Relaxed structures from a DFT study of the gas-phase addition MoO2F2 + H2O → MoO(OH)2F2

They can include metastable forms and fragments. Learned potentials proposed many of the starting structures.

A free molecule (2 F, 2 H, 1 Mo and 3 O atoms, singlet), relaxed in ωB97X-D3(BJ):
8
pbc="F F F"
Mo 0.419 -0.171 -0.063
F 0.581 -1.363 -1.473
F 0.184 -1.724 0.958
O -0.079 1.188 -1.212
H -0.955 1.354 -1.582
O -0.917 0.483 1.101
H -1.139 -0.094 1.845
O 1.905 0.328 0.427

The reactants' complex (2 F, 2 H, 1 Mo and 3 O atoms, singlet), relaxed in ωB97X-D3(BJ):
8
pbc="F F F"
Mo 0.264 -0.852 0.338
F -0.76 0.037 1.624
F -0.15 -1.006 -1.479
O 1.873 -0.505 0.539
O 0.095 -2.427 0.834
O -0.148 1.379 -0.493
H -0.446 1.441 -1.41
H -0.727 1.932 0.047
